Relaxed structures: amorphous Ta68Si16N10W6

A learned potential made each cell by melting and quenching, and DFT then relaxed it at 0 K.

A cell of the glass, with its volume free (10 N, 16 Si, 68 Ta and 6 W atoms), relaxed in r2SCAN:
100
Lattice="11.7485 0 0 0 11.7485 0 0 0 11.7485" pbc="T T T"
Si 3.287 10.466 0.106
Ta 1.984 6.256 0.736
Si 10.01 6.321 0.723
Ta 4.466 8.103 0.847
Si 6.119 6.048 1.236
Si 6.747 9.842 1.344
Ta 9.218 8.805 1.36
Ta 1.972 0.58 1.474
Ta 8.989 2.244 1.475
Ta 1.756 3.459 1.607
Ta 10.641 11.272 1.616
Ta 1.657 9.395 1.75
Ta 6.377 0.7 1.85
N 11.29 9.213 1.914
Si 4.205 2.613 2.069
N 8.681 0.382 2.169
Si 11.469 1.972 2.281
W 10.81 4.482 2.276
Ta 4.446 10.42 2.326
Ta 6.599 3.694 2.376
N 8.734 3.948 2.557
Ta 4.032 5.388 2.6
Ta 11.257 7.255 2.825
Ta 8.338 5.954 2.88
Ta 6.094 8.012 3.178
W 3.011 7.708 3.524
Si 3.669 0.768 3.598
Ta 7.972 10.738 3.565
Ta 1.444 5.449 3.776
Si 8.705 8.37 3.755
Ta 1.13 0.757 4.044
Ta 11.221 9.929 3.951
N 4.46 9.282 4.12
Ta 9.954 0.799 4.344
Si 6.756 1.629 4.264
Ta 2.43 10.199 4.449
Ta 3.492 3.18 4.474
W 8.602 3.269 4.517
Ta 0.311 3.202 4.599
Ta 5.945 5.249 4.683
Ta 5.409 11.164 4.877
Ta 10.499 5.362 5.047
Si 10.392 7.819 5.168
Ta 3.028 5.667 5.902
Ta 7.573 7.415 5.861
Ta 1.048 8.003 5.93
Ta 4.643 8.204 5.897
N 4.587 4.2 5.974
Ta 3.205 0.667 6.248
Ta 9.562 9.89 6.33
Ta 0.221 11.285 6.341
Ta 7.864 0.431 6.402
N 10.038 0.367 6.495
Si 6.93 9.722 6.452
Ta 5.832 2.624 6.552
Ta 8.076 4.798 6.649
Ta 10.534 2.539 6.722
N 10.197 5.032 7.036
Ta 1.869 2.849 7.146
Si 2.475 9.95 7.065
Ta 0.593 5.14 7.309
Ta 5.25 5.645 7.492
Ta 10.008 7.163 7.516
Ta 5.359 11.292 7.693
Si 8.299 2.567 7.881
Ta 2.863 7.515 8.055
Ta 9.942 0.355 8.719
Ta 1.084 0.63 8.665
Ta 5.518 8.536 8.664
Ta 0.208 9.406 8.673
Ta 7.523 6.599 8.84
W 8.076 9.804 8.839
Ta 4.163 2.229 8.898
Ta 9.673 4.755 9.034
Si 11.577 2.835 9.115
Ta 7.061 0.903 9.273
Ta 6.645 3.888 9.286
Ta 3.241 10.869 9.326
N 4.609 4.353 9.363
Ta 2.625 4.934 9.395
Ta 0.389 6.779 9.486
N 4.998 0.429 9.664
Ta 9.57 7.566 10.235
W 9.058 2.476 10.415
Ta 4.997 6.401 10.354
Ta 1.991 2.37 10.577
Ta 2.58 8.309 10.629
Si 10.156 10.148 10.66
Ta 5.678 10.488 10.797
W 0.956 10.908 10.897
Ta 11.539 4.504 11.165
Ta 11.334 1.45 11.443
N 2.111 4.333 11.422
Ta 7.117 7.918 11.418
Ta 7.957 4.984 11.462
Ta 4.293 1.143 11.625
Ta 4.432 4.079 11.622
Si 6.774 2.533 11.668
Ta 11.695 8.333 11.744
Ta 8.31 11.57 11.669

A cell of the glass, with its volume free (10 N, 16 Si, 68 Ta and 6 W atoms), relaxed in r2SCAN:
100
Lattice="11.7572 0 0 0 11.7572 0 0 0 11.7572" pbc="T T T"
Si 8.884 0.802 0.029
Ta 6.755 2.28 0.101
W 10.855 4.672 0.089
Ta 7.411 5.144 0.115
Si 10.476 7.339 0.228
Ta 10.165 10.291 0.158
Ta 11.371 1.081 0.533
Ta 2.672 1.826 0.529
Ta 0.779 8.857 0.451
N 1.643 0.079 0.741
Ta 5.476 8.366 0.727
Ta 7.052 10.84 0.702
Si 4.936 5.864 0.81
Ta 2.577 4.709 0.916
Ta 3.304 10.517 1.116
W 2.918 7.439 1.152
Si 5.058 0.718 1.43
N 8.705 9.575 1.502
Si 0.457 3.246 1.554
W 9.455 2.782 1.71
Ta 0.381 6.209 1.89
Ta 4.968 3.553 1.975
N 3.019 2.969 2.323
Ta 9.202 5.952 2.264
Ta 0.575 11.046 2.307
Si 7.436 3.968 2.383
Ta 9.305 11.475 2.56
Ta 7.36 8.479 2.667
Ta 10.294 8.6 2.746
Ta 6.912 1.564 2.997
Si 10.897 4.241 3.327
Ta 6.193 5.935 3.426
Ta 1.383 8.673 3.36
Ta 5.7 10.696 3.414
Ta 11.356 1.682 3.493
Si 2.391 6.303 3.463
Ta 4.233 8.226 3.522
Si 2.98 10.731 3.561
Ta 3.807 1.496 3.735
Ta 1.766 3.836 3.754
N 7.69 11.697 3.993
Ta 8.688 4.094 4.692
Ta 11.36 6.324 4.76
N 11.631 8.466 4.772
Ta 11.056 10.632 4.82
W 9.155 1.235 4.923
Ta 8.413 7.012 4.886
Ta 5.425 3.343 5.147
Ta 8.173 9.975 5.08
Ta 1.534 0.517 5.166
Ta 4.031 5.838 5.32
W 6.051 8.226 5.475
N 6.049 10.358 5.566
Ta 6.699 0.736 5.841
Ta 11.412 3.292 5.834
Ta 3.972 10.263 5.756
Si 2.79 3.168 5.956
Ta 1.673 8.055 6.326
Ta 10.252 8.524 6.363
Ta 6.575 5.554 6.567
Si 10.952 0.885 6.671
Ta 4.018 1.118 6.842
Ta 1.395 5.173 6.928
N 2.265 11.523 6.91
Ta 9.473 5.456 7.017
N 3.063 6.493 7.069
Ta 8.846 2.498 7.334
Ta 9.099 10.988 7.439
Ta 0.433 10.523 7.572
Ta 6.178 10.509 7.721
Ta 1.395 1.657 7.827
Ta 4.57 7.728 7.761
Ta 4.153 4.773 8.001
Ta 7.811 7.955 8.001
Ta 5.84 2.544 8.071
Ta 11.521 7.007 8.102
Ta 3.249 10.418 8.376
N 9.289 4.189 8.725
Ta 11.361 3.958 8.827
Ta 7.263 4.485 9.036
Si 1.372 8.716 9.172
Ta 7.536 0.917 9.385
Ta 10.534 0.446 9.518
Ta 3.483 1.575 9.597
Ta 10.507 9.029 9.608
Si 8.18 10.221 9.764
Ta 2.155 4.03 9.938
Ta 9.464 6.069 9.932
Si 5.973 9.04 9.852
W 5.945 6.567 9.996
N 5.586 1.799 10.095
Si 0.74 2.026 10.245
Ta 9.306 2.981 10.499
Si 3.478 6.15 10.463
Ta 1.444 11.16 10.509
Ta 0.903 6.508 10.638
Ta 3.437 8.731 10.626
Ta 5.108 11.461 10.649
Ta 4.807 3.865 10.725
Ta 8.111 8.219 11.43

A cell of the glass, with its volume free (10 N, 16 Si, 68 Ta and 6 W atoms), relaxed in r2SCAN:
100
Lattice="11.7367 0 0 0 11.7367 0 0 0 11.7367" pbc="T T T"
Ta 0.102 8.13 0.112
Si 4.414 8.895 0.06
W 0.318 5.249 0.196
Ta 2.906 6.757 0.226
Ta 8.53 7.396 0.156
Ta 0.756 2.221 0.405
W 6.819 9.406 0.409
Si 9.565 5.193 0.701
Ta 8.073 2.867 0.932
Ta 9.538 9.939 0.94
Ta 5.124 11.389 1.008
Ta 5.837 6.9 1.099
Ta 2.476 9.865 1.448
Ta 10.238 0.852 1.745
Ta 3.423 1.75 1.826
Ta 5.106 4.333 1.807
Si 1.182 0.312 1.904
Si 6.016 1.828 1.953
Ta 1.998 4.439 2.223
Ta 10.515 3.542 2.483
Ta 1.322 7.353 2.538
Ta 10.243 7.353 2.524
Si 3.763 6.436 2.647
N 3.92 11.267 2.625
Ta 7.599 11.395 2.553
Ta 7.839 5.332 2.664
Ta 7.642 8.363 2.71
Ta 4.787 9.15 2.891
Ta 0.108 9.986 2.856
Ta 0.964 2.079 3.554
Ta 7.609 2.461 3.8
N 9.573 5.604 3.753
Ta 5.435 0.309 4.044
Ta 11.602 5.5 4.123
Ta 9.543 9.986 4.07
W 2.634 11.721 4.128
Ta 4.032 3.08 4.156
Ta 5.772 6.794 4.205
Si 2.129 9.119 4.329
Ta 10.24 1.068 4.582
Si 1.806 4.125 4.91
Ta 6.857 9.649 4.915
Ta 2.739 6.599 4.995
N 5.94 2.265 5.105
Ta 11.583 8.078 5.132
Ta 9.205 4.199 5.243
Ta 8.652 7.109 5.191
Si 8.008 0.151 5.322
Ta 6.209 4.442 5.492
Si 11.415 3.172 5.571
Ta 4.085 9.767 5.832
N 2.82 0.001 6.133
N 6.74 6.595 6.139
Ta 0.741 10.799 6.172
Ta 4.538 1.51 6.447
Ta 1.7 1.895 6.436
Ta 7.538 2.344 6.865
Ta 3.226 4.408 6.908
Ta 0.311 5.406 7.023
Ta 4.823 6.594 7.043
N 11.577 9.009 6.962
Ta 9.474 10.221 6.962
W 6.344 11.03 7.122
Ta 1.866 8.112 7.326
Ta 10.451 1.442 7.423
Ta 6.969 8.357 7.516
Ta 7.742 5.433 7.646
W 10.241 7.5 7.611
Si 9.847 3.963 7.782
N 11.136 11.288 7.84
Ta 3.253 11.182 8.122
Si 4.289 8.74 8.253
Si 8.24 0.391 8.649
Ta 5.546 4.096 8.636
Ta 3.201 2.511 8.811
Ta 5.772 1.219 8.928
Ta 11.536 9.592 9.012
Ta 0.861 0.566 9.072
Ta 2.961 5.897 9.221
Ta 0.132 3.306 9.342
Si 0.579 7.036 9.431
Si 8.358 7.173 9.383
Ta 8.31 2.894 9.644
Ta 8.511 9.707 9.778
Ta 10.187 5.495 9.862
Ta 5.81 7.354 9.936
Ta 5.528 10.3 9.871
Ta 2.405 9.191 10.13
N 1.766 2.161 10.277
Ta 10.096 0.644 10.564
N 10.412 9.97 10.728
N 5.377 0.456 10.835
Ta 3.191 0.541 10.868
Si 4.837 5.196 11.007
W 7.301 5.075 11.115
Ta 5.485 2.605 11.268
Ta 2.832 3.737 11.312
Ta 7.531 0.366 11.379
Si 10.307 3.164 11.417
Ta 0.443 10.875 11.591

A cell of the glass, with its volume free (10 N, 16 Si, 68 Ta and 6 W atoms), relaxed in r2SCAN:
100
Lattice="11.7448 0 0 0 11.7448 0 0 0 11.7448" pbc="T T T"
Ta 9.819 7.963 0.026
Ta 5.652 5.613 0.082
W 4.218 11.384 0.229
Si 0.557 7.621 0.468
Ta 6.938 1.055 0.668
Si 1.785 3.995 0.708
Ta 11.155 5.26 0.702
Ta 0.406 10.38 0.69
Si 7.273 8.082 1.338
N 8.94 0.824 1.416
Ta 2.851 8.988 1.375
Ta 2.39 1.447 1.557
Si 6.471 3.659 1.572
Ta 8.995 10.358 1.563
Ta 9.427 2.94 1.719
Ta 8.39 5.73 1.7
Si 4.179 6.869 1.785
Ta 5.826 10.227 2.031
Ta 11.016 0.674 2.117
Ta 3.816 4.196 2.175
Ta 1.506 6.294 2.411
N 10.989 10.032 2.469
Ta 5.187 1.419 2.614
Ta 10.36 7.845 2.674
Ta 0.694 3.301 2.858
Ta 7.915 0.441 3.328
Si 10.479 4.872 3.345
Ta 3.147 11.041 3.258
Ta 6.023 6.199 3.403
Ta 1.007 9.195 3.452
Ta 7.833 3.704 3.802
Ta 4.098 8.327 3.971
Ta 7.433 8.783 4.008
N 1.929 7.357 4.238
Ta 3.002 2.236 4.264
Ta 10.131 2.177 4.295
Si 8.774 6.279 4.285
Ta 10.092 10.759 4.254
Ta 5.289 3.804 4.492
Ta 0.834 0.728 4.6
Ta 2.776 5.324 4.608
Ta 5.684 11.076 4.725
Ta 0.065 6.642 5.065
N 5.936 7.482 5.106
Si 9.858 8.393 5.377
Ta 0.314 3.693 5.746
Si 5.089 1.647 5.824
W 7.818 1.378 5.88
W 0.248 10.064 5.877
W 2.364 8.127 6.144
Ta 9.15 4.102 6.175
Ta 3.338 11.416 6.215
Ta 4.64 6.152 6.319
Ta 8.175 10.231 6.378
Ta 7.667 7.176 6.469
Ta 5.22 9.008 6.498
N 1.198 0.034 6.573
Ta 3.397 3.429 6.753
Ta 10.434 1.063 6.85
Ta 6.337 3.563 7.11
Ta 1.698 5.483 7.424
Si 10.817 5.609 7.361
N 3.322 9.528 7.41
W 6.098 0.136 7.507
Ta 11.741 7.991 7.561
Ta 1.37 1.811 7.654
Si 10.75 10.386 8.048
Si 8.562 2.442 8.184
Ta 1.629 10.579 8.296
Ta 8.415 5.174 8.629
N 7.826 7.219 8.589
Ta 10.975 3.459 8.747
Ta 5.77 6.752 8.738
Ta 6.808 9.276 8.693
Ta 4.098 1.645 8.829
Ta 2.884 7.668 8.815
Ta 8.588 11.579 8.75
N 6.358 4.685 8.901
Ta 9.374 8.531 9
Ta 4.377 10.366 9.047
Ta 4.233 4.633 9.132
Si 11.405 0.803 9.437
N 2.034 5.663 9.497
Ta 11.694 6.2 9.826
Ta 1.846 3.495 9.924
Ta 6.708 2.924 9.953
W 0.257 9.037 10.032
Si 6.084 0.325 10.086
N 4.377 6.509 10.238
Ta 2.087 0.509 10.53
Ta 7.713 6.974 10.745
Si 2.609 9.662 10.707
Si 9.979 10.39 10.794
Ta 9.31 1.13 11.092
Ta 9.026 4.137 11.068
Ta 4.917 8.34 11.212
Ta 7.35 9.978 11.177
Ta 2.659 6.172 11.433
Ta 11.715 2.315 11.636
Ta 4.405 2.685 11.575

A cell of the glass, with its volume free (10 N, 16 Si, 68 Ta and 6 W atoms), relaxed in r2SCAN:
100
Lattice="11.7627 0 0 0 11.7627 0 0 0 11.7627" pbc="T T T"
Ta 2.756 5.411 0.06
N 4.766 6.271 0.483
Ta 0.067 6.681 0.456
Ta 0.651 1.02 0.622
Ta 11.31 9.749 0.582
Ta 8.391 10.057 0.638
N 7.752 3.397 0.672
Ta 9.007 5.232 0.82
Ta 6.829 7.055 0.877
Ta 7.453 1.106 0.975
Ta 5.542 10.695 0.993
Si 2.456 10.406 1.108
Ta 4.047 8.135 1.305
Si 4.645 2.954 1.428
Ta 9.708 2.715 1.515
Ta 3.258 0.925 1.781
Ta 10.231 0.147 2.284
Ta 2.137 3.404 2.318
Ta 9.724 7.845 2.338
N 9.802 9.873 2.299
Ta 11.477 4.66 2.428
Si 2.009 6.145 2.43
Ta 4.522 5.483 2.462
W 1.309 8.649 2.496
Ta 6.917 3.747 2.571
Ta 5.763 0.926 3.243
Ta 7.929 10.564 3.201
Ta 1.023 11.242 3.186
Si 7.932 6.261 3.265
Ta 6.108 8.395 3.25
Si 8.301 1.515 3.386
Si 11.688 2.109 3.357
N 5.836 10.552 3.363
Ta 3.748 10.342 3.533
Ta 4.397 3.107 4.037
Ta 9.18 3.977 4.16
Ta 3.407 7.599 4.156
N 10.793 5.277 4.266
Ta 0.403 6.786 4.344
W 10.674 9.663 4.302
Ta 2.171 1.568 4.808
Ta 6.06 5.651 4.874
Ta 2.662 4.971 5.003
Ta 7.012 2.52 5.33
W 11.698 3.774 5.484
Ta 8.053 8.635 5.538
Ta 8.81 11.667 5.539
Ta 11.502 0.433 5.63
Ta 1.401 9.114 5.622
Ta 6.217 10.753 5.613
Ta 9.71 6.395 5.677
N 1.96 6.963 5.748
Si 5.428 8.124 5.717
Ta 4.584 1.149 6.161
Si 9.603 2.347 6.293
W 3.738 10.088 6.342
Ta 5.036 3.873 6.739
N 3.182 4.764 7.104
Ta 3.607 6.829 7.119
Ta 10.604 9.544 7.094
Ta 1.967 3.123 7.267
Ta 8.372 4.481 7.33
Ta 0.453 6.569 7.292
W 6.411 6.291 7.455
N 0.055 11.376 7.535
Ta 2.068 0.232 7.584
N 0.682 8.691 7.598
Si 7.921 10.419 7.717
Ta 7.123 1.536 7.862
Ta 5.848 8.76 8.116
Ta 9.934 0.412 8.162
Ta 11.052 3.617 8.159
Ta 9.055 7.432 8.283
Ta 2.574 9.141 8.537
Si 3.905 1.901 8.634
Ta 4.986 11.307 8.614
Si 6.323 3.789 9.015
Ta 3.89 4.588 9.2
N 8.752 1.459 9.408
Si 2.132 6.661 9.399
Si 1.297 4.466 9.536
W 11.615 8.075 9.624
Ta 0.319 10.862 9.627
Si 0.558 1.704 9.688
Ta 9.489 9.849 9.803
Si 9.961 5.356 9.941
Ta 7.378 6.022 9.924
Ta 7.429 11.725 10.156
Ta 4.596 7.05 10.266
Ta 2.801 0.013 10.499
Ta 8.327 3.12 10.475
Ta 6.825 8.891 10.546
Si 4.304 9.606 10.578
Ta 5.298 1.682 10.753
Ta 10.006 0.651 11.094
Ta 2.72 2.751 11.148
Ta 1.98 8.463 11.209
Ta 9.365 7.605 11.257
Ta 11.54 3.655 11.354
Ta 5.889 4.455 11.618

A cell of the glass, with its volume free (10 N, 16 Si, 68 Ta and 6 W atoms), relaxed in r2SCAN:
100
Lattice="11.7646 0 0 0 11.7646 0 0 0 11.7646" pbc="T T T"
N 11.461 3.685 0.013
Ta 5.806 4.821 0.039
Si 5.304 7.399 0.331
Ta 0.707 11.712 0.312
Si 8.345 0.033 0.607
W 4.62 2.594 0.64
Ta 1.374 2.763 0.7
Ta 8.379 4.488 0.812
Ta 4.771 9.889 0.905
Ta 0.794 6.636 0.962
Ta 7.593 9.304 1.067
N 11.255 8.245 1.313
Si 2.187 9.834 1.285
Ta 3.235 0.528 1.377
Ta 9.583 6.876 1.631
Ta 10.35 10.119 1.843
N 1.534 4.698 1.881
Ta 11.057 4.288 2.019
Ta 3.304 7.712 2.147
Ta 6.178 0.427 2.152
Si 11.314 1.405 2.152
Ta 8.831 2.054 2.246
W 6.392 3.398 2.299
Ta 6.613 6.431 2.403
Ta 3.76 4.548 2.477
Ta 0.375 8.375 3.181
Ta 0.91 11.249 3.205
Ta 1.538 2.83 3.347
N 2.536 0.835 3.483
Ta 6.091 9.148 3.635
Ta 3.69 10.608 3.579
Ta 8.541 4.863 3.794
Ta 1.526 5.858 3.792
Ta 8.363 11.15 3.776
Ta 4.314 1.863 3.94
Si 10.743 6.248 3.922
Ta 8.954 8.249 3.889
N 3.996 8.629 3.972
Ta 4.39 6.685 4.362
Ta 7.296 2.117 4.529
Si 5.663 4.371 4.465
Ta 10.381 1.369 4.596
N 9.242 3.115 4.667
Si 6.013 11.577 4.858
Ta 11.219 4.084 5.188
Ta 6.893 6.832 5.302
Ta 10.806 10.409 5.329
Ta 2.399 8.541 5.38
Ta 1.521 1.142 5.451
N 2.699 6.322 5.492
Ta 3.043 4.074 5.597
N 10.043 8.449 5.812
N 3.516 1.729 5.964
Ta 8.146 9.361 6.254
Ta 9.365 6.482 6.367
Si 5.514 8.857 6.503
Ta 8.269 0.34 6.613
Ta 5.456 2.002 6.643
Ta 3.936 11.259 6.552
W 1.094 6.273 6.72
Ta 8.793 3.203 6.815
Ta 6.273 4.676 6.999
N 2.673 9.774 7.012
Si 0.984 3.516 7.122
Ta 4.239 6.547 7.076
W 11.034 1.543 7.312
Ta 1.046 10.855 7.428
Ta 11.167 8.358 7.602
Ta 2.523 1.707 7.93
Si 10.225 10.855 7.918
Ta 10.806 4.887 8.07
Ta 6.997 7.414 8.138
W 6.363 10.732 8.09
Ta 2.533 8.276 8.333
Ta 2.599 4.85 8.649
Si 7.058 2.082 8.653
Si 4.654 0.669 8.873
Si 9.487 6.991 9.113
Si 9.773 2.926 9.344
Ta 5.027 3.421 9.357
Ta 7.815 4.833 9.358
Ta 8.869 0.596 9.482
Ta 8.426 9.607 9.508
Ta 0.198 0.64 9.594
Ta 5.003 6.245 9.67
Ta 0.65 6.656 9.78
Si 0.766 9.556 9.799
Ta 0.581 3.406 9.86
Ta 5.541 8.997 10.033
Ta 3.004 1.892 10.523
Ta 3.023 10.8 10.493
Ta 10.346 5.24 10.986
Ta 6.026 11.683 10.966
Ta 7.74 7.041 11.108
Ta 2.89 7.995 11.085
Ta 10.55 8.344 11.145
Si 10.248 10.912 11.051
Ta 7.26 2.282 11.394
Ta 3.011 4.999 11.427
W 10.274 1.952 11.704
